Relaxed surfaces of MgPd4H4 (I4/m)

Miller indices refer to the conventional cell with roughly a = 6.7 Å, c = 3.9 Å. A slab's termination, or an adsorbate's site, needn't be the most stable one. Unless it was free, the lattice is the bulk crystal's, which may come from another functional.

A (121) slab (20 H, 5 Mg and 20 Pd atoms), relaxed in r2SCAN:
45
Lattice="5.1358 0 0 2.1836 7.1773 0 0 0 26.1771" pbc="T T F"
H 2.656 4.249 7.502
H 2.219 7.067 7.54
H 4.276 1.704 7.758
Pd 3.123 5.755 8.307
Pd 3.54 0.073 8.383
Mg 5.849 4.388 8.408
Pd 0.811 1.401 8.465
Pd 3.418 3.015 8.525
H 4.083 7.154 9.035
H 3.829 4.562 9.488
H 1.409 2.596 9.673
Pd 4.836 5.744 10.645
Mg 5.095 0.018 10.685
Pd 2.505 1.432 10.747
Pd 5.071 2.847 10.805
Pd 2.332 4.337 10.793
H 5.847 4.475 11.608
H 3.017 0.066 11.854
H 3.595 2.568 11.879
H 2.937 5.507 12.159
Pd 4.095 1.249 13.054
Mg 1.456 2.682 13.089
Pd 3.953 4.115 13.123
Pd 6.455 5.554 13.123
Pd 3.775 6.988 13.054
H 2.158 7.034 14.018
H 4.452 2.797 14.298
H 5.03 5.299 14.323
H 2.2 0.889 14.569
Pd 0.58 1.027 15.384
Pd 2.976 2.518 15.372
Pd 5.542 3.933 15.431
Mg 2.952 5.346 15.492
Pd 5.395 6.798 15.532
H 1.503 2.768 16.504
H 4.218 0.802 16.689
H 6.148 5.387 17.142
Pd 4.63 2.35 17.652
Pd 2.1 3.963 17.712
Mg 2.198 0.976 17.769
Pd 4.507 5.291 17.795
Pd 7.108 6.787 17.87
H 3.771 3.66 18.419
H 2.877 5.474 18.637
H 5.392 1.115 18.676

A (121) slab (20 H, 5 Mg and 20 Pd atoms), relaxed in r2SCAN with the first 18 atoms held:
45
Lattice="5.1358 0 0 2.1836 7.1773 0 0 0 25.9141" pbc="T T F"
Mg 0 0 10.731
Pd 5.007 2.86 10.728
Pd 2.312 4.317 10.734
Pd 4.833 5.759 10.709
Pd 2.487 1.419 10.752
H 5.827 4.404 11.63
H 3.054 0.086 11.91
H 3.537 2.596 11.927
H 2.949 5.455 12.207
Pd 4.105 1.263 13.084
Mg 1.456 2.682 13.106
Pd 3.942 4.101 13.127
Pd 6.463 5.542 13.102
Pd 3.768 6.999 13.109
H 7.282 7.086 14.004
H 4.51 2.768 14.285
H 4.993 5.278 14.302
H 2.221 0.96 14.582
H 2.612 4.395 7.436
H 0.055 0.072 7.532
H 2.546 1.573 7.595
Pd 3.126 5.852 8.334
Pd 3.548 0.16 8.386
Pd 0.903 1.502 8.42
Pd 3.292 3.061 8.361
Mg 5.857 4.494 8.412
H 4.452 1.775 9.145
H 3.817 4.524 9.298
H 4.268 6.953 9.363
H 1.424 2.689 9.716
Pd 0.585 1.05 15.442
Pd 2.988 2.543 15.376
Pd 5.548 3.957 15.459
Mg 2.939 5.355 15.494
Pd 5.38 6.801 15.5
H 1.432 2.705 16.548
H 4.241 0.79 16.77
H 6.076 5.075 17.131
Mg 2.183 0.897 17.738
Pd 4.613 2.323 17.656
Pd 7.113 6.652 17.731
Pd 2.096 3.829 17.769
Pd 4.474 5.253 17.808
H 3.781 3.586 18.479
H 2.877 5.474 18.656

A (310) slab (20 H, 5 Mg and 20 Pd atoms), relaxed in r2SCAN:
45
Lattice="3.8669 0 0 1.9334 10.6391 0 0 0 23.3638" pbc="T T F"
H 1.933 6.69 7.247
H 3.867 8.773 7.294
H 1.933 10.389 7.292
H 1.933 1.832 7.354
Pd 3.867 2.084 7.518
Pd 3.867 6.454 7.477
Pd 1.933 8.567 7.46
Pd 3.867 10.62 7.48
Mg 1.933 4.293 7.601
H 3.867 6.061 9.249
H 3.867 2.399 9.349
Mg 3.867 0.01 9.549
Pd 1.933 2.116 9.536
Pd 3.867 8.55 9.548
Pd 3.867 4.273 9.551
Pd 1.933 6.364 9.606
H 1.933 8.282 9.835
H 1.933 4.555 9.868
H 3.867 8.801 11.324
H 1.933 1.872 11.357
Pd 1.933 8.495 11.642
Pd 1.933 0.029 11.66
Pd 3.867 2.098 11.703
Pd 1.933 4.271 11.721
Mg 3.867 6.383 11.682
H 3.867 0.256 12.006
H 3.867 3.966 12.04
H 1.933 4.485 13.529
H 1.933 8.212 13.496
Pd 3.867 0.012 13.828
Mg 1.933 2.118 13.815
Pd 3.867 4.217 13.816
Pd 1.933 6.403 13.758
Pd 3.867 8.494 13.813
H 3.867 10.368 14.015
H 3.867 6.706 14.114
Pd 1.933 0.044 15.846
Mg 1.933 8.474 15.763
Pd 3.867 2.147 15.883
Pd 1.933 4.2 15.904
Pd 3.867 6.313 15.887
H 3.867 0.296 16.01
H 1.933 2.378 16.072
H 3.867 3.993 16.07
H 1.933 6.077 16.117

A (100) slab (32 H, 8 Mg and 32 Pd atoms), relaxed in r2SCAN:
72
Lattice="3.8669 0 0 0 13.4575 0 0 0 27.7775" pbc="T T F"
Mg 0 13.364 7.536
H 0 11.068 7.737
H 0 4.484 8.038
Pd 1.933 11.44 7.994
Pd 1.933 4.481 8.065
H 1.933 2.457 8.359
H 1.933 9.371 8.39
Pd 0 2.618 8.528
Pd 0 9.482 8.551
H 0 7.675 9.034
Pd 1.933 7.577 9.127
Pd 1.933 0.711 9.171
H 1.933 5.783 9.235
H 0 1.093 9.389
H 1.933 12.373 9.656
Pd 0 5.507 9.772
Pd 0 12.09 9.941
Mg 1.933 3.402 10.516
Mg 1.933 10.101 10.554
Pd 0 8.069 11.148
Pd 0 1.372 11.268
H 1.933 1.235 11.546
H 1.933 7.904 11.512
H 0 5.718 11.594
H 0 12.459 11.748
Pd 1.933 6.038 11.856
Pd 1.933 12.776 11.955
Pd 0 4.066 12.477
Pd 0 10.765 12.551
H 1.933 4.385 12.657
H 1.933 11.113 12.749
H 0 8.895 12.764
H 0 2.186 12.939
Pd 1.933 2.014 13.229
Pd 1.933 8.705 13.161
Mg 0 6.726 13.849
Mg 0 0.003 13.929
Pd 1.933 4.714 14.549
Pd 1.933 11.481 14.617
H 0 4.543 14.839
H 1.933 9.074 15.028
H 0 11.291 15.013
H 1.933 2.344 15.12
Pd 0 9.421 15.227
Pd 0 2.663 15.3
Pd 1.933 7.41 15.822
Pd 1.933 0.691 15.921
H 0 7.727 16.03
H 0 1.01 16.184
H 1.933 5.493 16.231
H 1.933 12.282 16.266
Pd 0 5.357 16.509
Pd 0 12.117 16.629
Mg 1.933 10.085 17.224
Mg 1.933 3.327 17.262
Pd 0 8.096 17.837
Pd 0 1.222 18.006
H 1.933 7.814 18.122
H 0 5.635 18.388
H 1.933 0.946 18.543
Pd 1.933 6.017 18.607
H 0 12.511 18.744
Pd 1.933 12.609 18.651
Pd 0 4.111 19.25
Pd 0 10.705 19.227
H 1.933 4.272 19.419
H 1.933 10.815 19.388
H 0 2.245 19.74
Pd 1.933 2.248 19.712
Pd 1.933 8.746 19.783
H 0 9.118 20.041
Mg 0 6.822 20.241

A (301) slab (24 H, 6 Mg and 24 Pd atoms), relaxed in r2SCAN:
54
Lattice="6.7288 0 0 3.3644 6.7055 0 0 0 26.1628" pbc="T T F"
H 2.259 2.905 7.266
Pd 3.967 2.686 7.78
Pd 8.803 4.705 8.042
H 5.686 2.385 8.133
H 4.441 4.501 8.347
Mg 3.391 0.08 8.423
Pd 1.431 2.032 8.648
H 9.007 6.309 8.711
Pd 6.071 4.019 9.013
H 7.86 3.95 9.322
Pd 4.156 6.007 9.337
Pd 5.533 1.256 9.669
H 5.764 5.527 10.021
H 0.893 1.066 10.055
Mg 3.353 3.34 10.221
Pd 8.087 5.406 10.631
Pd 2.635 0.674 11.007
H 5.565 2.877 11.045
H 4.624 0.536 11.118
Pd 7.401 2.67 11.397
Pd 5.366 4.669 11.759
H 2.344 2.242 12.06
H 7.763 4.427 12.142
Mg 3.373 6.691 12.098
Pd 4.748 1.981 12.402
Pd 2.699 4.017 12.842
H 5.534 6.234 12.953
H 4.559 3.817 13.21
Pd 7.394 6.033 13.321
Pd 1.981 1.363 13.761
H 9.059 5.624 14.02
H 4.385 1.103 14.103
Mg 6.721 3.359 14.065
Pd 4.727 5.381 14.404
Pd 6.056 0.675 14.766
H 2.105 2.809 15.045
H 1.164 0.468 15.118
Pd 4.094 2.671 15.156
Pd 8.735 4.645 15.532
Mg 3.376 0.004 15.942
H 5.836 2.279 16.108
H 4.329 4.524 16.142
Pd 1.196 2.089 16.494
Pd 5.937 4.043 16.826
H 8.962 6.101 16.841
Pd 4.023 6.031 17.149
Pd 5.298 1.313 17.515
H 7.815 3.742 17.452
Mg 3.337 3.265 17.74
H 5.652 5.55 17.816
H 1.042 0.96 18.03
Pd 8.019 5.345 18.121
Pd 2.762 0.659 18.383
H 4.47 0.44 18.897
